Relaxed point defects in AlN (P63mc)

Each is one defect in a periodic cell, named by the atoms that it adds and removes. Nearby atoms may have rearranged, and its site needn't be the most stable one. Unless it was free, the lattice is the bulk crystal's, which may come from another functional.

Cl in place of one N atom (Al32ClN31, charge -2), loosely relaxed in r2SCAN:
64
Lattice="-1.5534 8.0718 -4.9788 -1.5534 8.0718 4.9788 7.7671 2.6906 -4.9788" pbc="T T T"
N 4.585 9.873 -8.107
Al 3.119 8.969 -7.449
Al 6.206 9.196 -7.399
Al 4.901 11.585 -7.205
N 0.089 8.917 -5.8
N 4.652 17.093 -5.572
N 4.676 6.26 -5.517
N 6.206 8.934 -5.493
N 3.106 8.952 -5.543
N 1.523 11.639 -5.524
N 3.104 14.372 -5.532
N 4.548 11.63 -5.263
Al 6.259 7.136 -4.972
Al 1.504 9.824 -4.964
Al 4.721 4.457 -4.949
Al 3.135 7.17 -4.944
Al 4.652 9.81 -4.925
Al 3.019 12.59 -4.922
Al 4.587 15.362 -4.874
Cl -1.535 9.911 -3.818
N 0.105 7.116 -3.134
N 4.625 9.784 -3.064
N 2.982 12.603 -3.057
N 1.521 15.245 -3.055
N 4.787 4.439 -3.011
N 1.691 4.513 -3.046
N 3.161 7.149 -3.049
N 6.26 7.15 -3.036
N 1.457 9.802 -3.026
N -0.071 12.516 -3.037
N 4.559 15.376 -3.021
Al 4.54 11.618 -2.714
Al 4.731 6.236 -2.455
Al 1.609 6.274 -2.463
Al 3.058 8.936 -2.471
Al 6.201 8.945 -2.477
Al 1.48 11.615 -2.456
Al -0.002 14.312 -2.474
Al 3.196 3.584 -2.442
Al 3.086 14.381 -2.438
Al -0.216 8.832 -2.235
Al -1.586 11.638 -2.187
Al 0.001 1.802 -0.965
N -0.001 3.697 -0.824
N 4.573 11.625 -0.814
N 1.566 6.263 -0.561
N 3.114 8.957 -0.59
N 1.568 11.667 -0.559
N 0.053 14.362 -0.597
N 0.1 8.942 -0.299
Al -1.565 9.905 -0.221
N -1.556 11.853 -0.229
Al 1.498 4.447 0.002
Al -0.005 7.117 0.043
Al 3.095 7.187 0.029
Al 1.626 9.895 0.044
Al 4.649 9.919 -0.03
Al -1.522 15.269 -0.039
Al 0.084 12.625 0.079
N -0.003 7.093 1.906
N 1.63 9.905 1.908
N -1.567 9.888 2.013
Al 0.094 8.923 2.259
Al -1.559 11.826 2.254

Cl in place of one N atom (Al32ClN31, charge -4), loosely relaxed in r2SCAN:
64
Lattice="-1.5534 8.0718 -4.9788 -1.5534 8.0718 4.9788 7.7671 2.6906 -4.9788" pbc="T T T"
N 4.712 10.028 -7.982
Al 6.226 9.081 -7.435
Al 4.645 11.828 -7.201
N 3.157 8.903 -5.671
N 1.505 11.706 -5.667
N 4.69 6.267 -5.548
N 6.207 8.956 -5.54
N 3.097 14.338 -5.537
N 4.675 17.083 -5.526
N 4.505 11.564 -5.265
Al 1.574 9.863 -5.231
Al 6.254 7.145 -4.958
Al 0.034 7.245 -5.035
Al 3.142 7.174 -4.961
Al 4.612 9.766 -4.898
Al 2.984 12.55 -4.908
Al 4.597 15.317 -4.93
Cl -1.434 9.809 -3.813
N 1.755 9.958 -3.434
N 4.666 4.475 -3.107
N 1.585 4.607 -3.068
N 3.195 7.144 -3.077
N 6.275 7.12 -3.052
N 0.001 7.248 -3.104
N -0.076 12.501 -3.069
N 1.529 15.237 -3.056
N 4.553 15.36 -3.064
N 4.643 9.739 -3.03
N 2.953 12.595 -3.047
Al 4.502 11.587 -2.688
Al 3.102 3.626 -2.559
Al 1.602 17.081 -2.568
Al 4.74 6.231 -2.466
Al 1.405 11.522 -2.461
Al 0.002 14.273 -2.458
Al 3.074 14.36 -2.454
Al 1.575 6.436 -2.422
Al 2.967 8.921 -2.371
Al 6.204 8.894 -2.434
Al 0.431 9.059 -2.312
Al -1.539 11.42 -2.23
Al -0.002 1.8 -0.963
N 1.642 0.842 -0.926
N -0.013 3.699 -0.784
N 4.571 11.614 -0.788
N 1.557 11.677 -0.55
N 0.045 14.365 -0.571
N 1.56 6.261 -0.523
N 3.258 8.954 -0.416
N -1.564 11.795 -0.31
Al -1.596 9.87 -0.241
Al 1.523 9.774 -0.12
Al 1.508 4.442 0
Al 3.106 7.175 0.041
Al 3.135 12.525 -0.023
Al -0.012 7.074 0.121
Al 4.715 9.958 0.053
Al 0.049 12.609 0.053
N -0.118 8.872 0.181
N 1.64 9.93 1.868
N -0.004 6.986 1.983
Al 0.041 8.906 2.103
N -1.678 9.943 2.089
Al -1.584 11.821 2.301

Cl in place of one N atom (Al32ClN31, charge -3, atomic moments summing to 0.3 μB), loosely relaxed in r2SCAN:
64
Lattice="-1.5534 8.0718 -4.9788 -1.5534 8.0718 4.9788 7.7671 2.6906 -4.9788" pbc="T T T"
N 4.589 9.905 -8.104
Al 3.13 8.98 -7.452
Al 6.211 9.235 -7.397
Al 4.867 11.655 -7.184
N 0.094 8.912 -5.817
N 3.119 8.936 -5.553
N 4.655 17.09 -5.562
N 4.682 6.259 -5.522
N 6.211 8.938 -5.501
N 1.518 11.639 -5.535
N 3.092 14.368 -5.52
N 4.525 11.611 -5.197
Al 4.721 4.452 -4.963
Al 6.267 7.136 -4.974
Al 0.033 7.206 -5.009
Al 1.518 9.819 -4.981
Al 3.142 7.159 -4.938
Al 4.657 9.797 -4.917
Al 3.004 12.586 -4.899
Al 4.58 15.354 -4.873
Cl -1.54 9.912 -3.833
N 0.105 7.161 -3.121
N 1.526 9.789 -3.065
N 4.65 9.762 -3.056
N -0.078 12.545 -3.073
N 1.516 15.257 -3.057
N 4.746 4.431 -3.04
N 1.68 4.525 -3.048
N 3.185 7.133 -3.045
N 6.28 7.15 -3.048
N 2.947 12.598 -3.036
N 4.541 15.394 -3.018
Al 4.528 11.612 -2.748
Al 1.607 6.29 -2.471
Al 3.086 8.922 -2.475
Al 6.218 8.925 -2.469
Al -0.002 14.31 -2.475
Al 3.179 3.592 -2.449
Al 4.782 6.207 -2.443
Al 1.412 11.578 -2.443
Al 3.077 14.38 -2.44
Al -0.199 8.955 -2.202
Al -1.554 11.543 -2.182
Al 0.001 1.801 -0.978
N -0.003 3.7 -0.845
N 4.57 11.618 -0.834
N 1.566 6.267 -0.573
N 3.116 8.959 -0.588
N 0.054 14.357 -0.592
N 1.57 11.665 -0.549
Al -1.569 9.894 -0.264
N 0.108 8.92 -0.222
N -1.568 11.844 -0.187
Al 1.494 4.45 -0.01
Al 3.088 7.189 0.028
Al 4.653 9.927 -0.029
Al -0.002 7.106 0.051
Al 1.626 9.898 0.054
Al 0.077 12.612 0.076
N -0.001 7.082 1.916
N 1.635 9.91 1.918
N -1.576 9.887 2.025
Al 0.087 8.921 2.223
Al -1.573 11.826 2.221

Cl in place of one N atom (Al32ClN31, charge -1, atomic moments summing to 0.3 μB), loosely relaxed in r2SCAN:
64
Lattice="-1.5534 8.0718 -4.9788 -1.5534 8.0718 4.9788 7.7671 2.6906 -4.9788" pbc="T T T"
N 4.643 9.923 -8.045
Al 3.134 8.983 -7.44
Al 6.208 9.076 -7.431
Al 4.789 11.684 -7.221
N 0.089 8.918 -5.778
N 4.656 17.085 -5.553
N 4.674 6.269 -5.529
N 3.106 8.95 -5.54
N 6.212 8.965 -5.534
N 1.52 11.64 -5.53
N 3.1 14.363 -5.542
N 4.559 11.616 -5.303
Al 4.708 4.465 -4.966
Al 0.022 7.204 -4.997
Al 6.25 7.154 -4.984
Al 1.517 9.83 -4.971
Al 3.127 7.17 -4.944
Al 4.647 9.804 -4.928
Al 3.026 12.582 -4.933
Al 4.595 15.328 -4.91
Cl -1.532 9.876 -3.791
N 1.656 4.521 -3.057
N 0.056 7.156 -3.081
N 6.241 7.171 -3.057
N 4.635 9.789 -3.067
N 2.998 12.593 -3.067
N 1.528 15.254 -3.05
N 4.574 15.334 -3.05
N 4.742 4.454 -3.034
N 3.144 7.157 -3.048
N 1.482 9.815 -3.026
N -0.08 12.501 -3.027
Al 4.543 11.611 -2.688
Al 4.714 6.249 -2.464
Al 1.595 6.281 -2.454
Al 3.08 8.939 -2.458
Al 6.204 8.955 -2.465
Al 1.493 11.63 -2.459
Al -0.001 14.312 -2.463
Al 3.164 3.591 -2.449
Al 3.082 14.368 -2.446
Al -0.087 8.889 -2.251
Al -1.623 11.647 -2.222
Al 0.004 1.798 -0.947
N -0.005 3.688 -0.803
N 4.58 11.625 -0.796
N 1.571 6.257 -0.555
N 3.13 8.963 -0.568
N 1.562 11.664 -0.565
N 0.035 14.363 -0.578
N 0.103 8.926 -0.332
N -1.549 11.809 -0.295
Al -1.562 9.884 -0.194
Al 1.502 4.447 0.008
Al 0.011 7.109 0.049
Al 3.1 7.184 0.032
Al 1.629 9.893 0.046
Al 4.662 9.925 -0.003
Al 0.072 12.615 0.064
N 0.001 7.096 1.909
N 1.632 9.904 1.908
N -1.559 9.875 2.013
Al 0.107 8.915 2.29
Al -1.556 11.8 2.28

Cl in place of one N atom (Al32ClN31, charge +1, atomic moments summing to 0.4 μB), loosely relaxed in r2SCAN:
64
Lattice="-1.5534 8.0718 -4.9788 -1.5534 8.0718 4.9788 7.7671 2.6906 -4.9788" pbc="T T T"
N 4.63 9.849 -8.044
Al 6.204 8.972 -7.467
Al 4.392 11.511 -7.336
N 4.659 6.268 -5.575
N 0.038 8.955 -5.61
N 3.125 8.97 -5.567
N 6.22 8.968 -5.583
N 1.565 11.647 -5.585
N 3.102 14.349 -5.565
N 4.652 11.645 -5.516
N 4.636 17.071 -5.516
Al 3.127 7.18 -4.968
Al 6.207 7.168 -5.002
Al 1.574 9.861 -4.986
Al 3.081 12.574 -4.953
Al 4.627 15.271 -4.952
Al 4.682 9.825 -4.944
N 1.553 4.484 -3.088
N 4.623 4.473 -3.079
N 0.014 7.156 -3.074
N 3.111 7.171 -3.07
N 6.144 7.164 -3.13
N 1.616 9.847 -3.08
N 4.708 9.84 -3.066
Cl -1.552 9.922 -3.129
N 0.067 12.533 -3.133
N 3.104 12.551 -3.08
N 1.52 15.217 -3.074
N 4.619 15.262 -3.075
Al 3.066 3.583 -2.491
Al 1.581 6.25 -2.496
Al 4.652 6.272 -2.483
Al 3.179 8.948 -2.477
Al 6.295 8.956 -2.452
Al 1.564 11.649 -2.49
Al 4.617 11.617 -2.532
Al -0.059 14.328 -2.459
Al 3.078 14.342 -2.486
Al 1.536 16.98 -2.483
Al 0.273 8.825 -2.381
Al -1.557 12.213 -2.291
N 0.001 3.623 -0.66
N 1.555 6.271 -0.609
N 0.011 8.973 -0.565
N 3.105 8.962 -0.584
N 4.627 11.646 -0.629
N 1.55 11.659 -0.594
Al 0.001 1.798 -0.541
N -1.562 11.649 -0.499
N 0.028 14.371 -0.547
Al 1.561 4.475 -0.022
Al 0.004 7.15 -0.004
Al 3.093 7.165 0.01
Al -1.554 9.859 0.04
Al 1.579 9.882 0.013
Al 4.642 9.873 0.009
Al 0.017 12.577 0.013
Al 3.098 12.561 -0.011
Al -1.548 15.239 -0.005
N 0.01 7.229 1.847
N 1.581 9.878 1.896
N -1.554 9.866 1.989
Al 0.06 8.957 2.442
Al -1.577 11.723 2.425

One interstitial H atom (Al12HN12, net moment 1 μB), relaxed in r2SCAN with the lattice free:
25
Lattice="-4.6661 -2.694 0 4.6661 -2.694 0 -0.0001 0 10.0051" pbc="T T T"
Al -3.127 -3.577 0.013
Al 0.005 -3.612 0.013
Al 3.136 -3.577 0.013
H 0.005 -5.384 0.785
N -3.095 -3.595 1.944
N 0.005 -3.576 1.944
N 3.104 -3.595 1.944
Al -1.548 -4.489 2.536
Al 1.557 -4.489 2.536
Al 0.005 -1.789 2.536
N -1.55 -4.487 4.432
N 1.56 -4.487 4.432
N 0.005 -1.792 4.432
Al -3.106 -3.588 5.024
Al 0.005 -3.589 5.024
Al 3.116 -3.589 5.024
N -3.109 -3.587 6.92
N 0.005 -3.592 6.92
N 3.118 -3.587 6.92
Al -1.555 -4.484 7.512
Al 1.565 -4.484 7.512
Al 0.005 -1.798 7.512
N -1.579 -4.47 9.406
N 1.589 -4.47 9.406
N 0.005 -1.826 9.406
